Relaxed point defects in BaSr3Ti4O12 (I4mm)

Each is one defect in a periodic cell, named by the atoms that it adds and removes. Nearby atoms may have rearranged, and its site needn't be the most stable one. Unless it was free, the lattice is the bulk crystal's, which may come from another functional.

One interstitial O atom (Ba4O49Sr12Ti16), loosely relaxed in r2SCAN:
81
Lattice="-7.8444 7.8444 0 7.8444 7.8444 0 0 7.8444 -7.9273" pbc="T T T"
O -2.023 9.826 -7.88
Sr -3.895 11.801 -7.921
O -1.983 13.721 -7.872
O 5.875 13.713 -7.87
Ba -0.008 15.687 -7.883
Sr 3.985 15.693 -7.88
O -2.012 17.664 -7.865
Sr 0.027 19.64 -7.912
O 1.928 13.555 -7.841
O -5.889 13.709 -7.846
O 1.965 17.735 -7.848
Ti 2 9.835 -6.076
O 1.944 7.878 -5.969
Ti -1.918 9.822 -5.983
O -0.035 9.821 -5.965
Ti -1.926 13.731 -5.976
Ti 1.988 13.714 -5.983
Ti 5.9 13.72 -5.977
Ti -1.93 17.659 -5.974
O -0.028 5.88 -5.858
O -2.007 7.849 -5.874
O -3.948 9.797 -5.904
O 3.892 9.781 -5.919
O -5.931 11.781 -5.855
O -1.97 11.777 -5.919
O 1.913 11.767 -5.906
O 5.88 11.771 -5.918
O -0.026 13.72 -5.857
O 3.905 13.743 -5.931
Ti -5.852 13.78 -5.95
O -3.938 13.765 -5.916
O -1.99 15.694 -5.871
O 1.963 15.683 -5.921
O -0.024 17.673 -5.879
Ti 1.999 17.669 -5.92
O 1.832 10.179 -4.063
Sr -0.141 7.781 -4.024
Sr -7.809 11.789 -3.96
Sr -0.039 11.834 -3.965
Sr -3.758 15.625 -3.992
Sr 0.04 15.688 -3.978
Sr 3.925 15.692 -3.973
O -1.973 5.907 -3.908
O 1.958 6.008 -3.884
O -1.924 9.808 -3.911
O 5.885 9.792 -3.908
Ba -3.921 11.789 -3.948
Ba 3.953 11.791 -3.948
O -1.953 13.738 -3.902
O 1.945 13.76 -3.894
O 1.926 17.585 -3.931
O 1.947 8.842 -3.484
O 1.889 3.904 -1.996
Ti -1.93 5.886 -1.998
O -0.018 5.909 -1.971
Ti 1.999 5.947 -1.973
O -2.006 7.857 -1.961
Ti -5.851 9.834 -2.019
Ti -1.912 9.813 -2.009
Ti 5.906 9.812 -2.008
O 7.817 9.795 -1.966
Ti -1.934 13.728 -1.992
O -0.014 13.733 -1.959
Ti 1.992 13.729 -1.995
O -1.931 3.936 -1.915
O 3.927 5.825 -1.894
O -3.929 5.896 -1.899
O 5.812 7.846 -1.95
O -5.857 7.851 -1.926
O -3.935 9.817 -1.947
O -0.002 9.827 -1.913
Ti 1.996 9.832 -1.85
O 3.897 9.86 -1.919
O -1.926 11.767 -1.91
O 1.933 11.795 -1.849
O 2.073 7.745 -1.535
O 1.98 2.05 -0.004
Sr 0.02 3.932 -0.045
Sr -3.895 7.846 -0.034
Sr -3.887 11.784 -0.043
Ba 0 15.695 -0.009
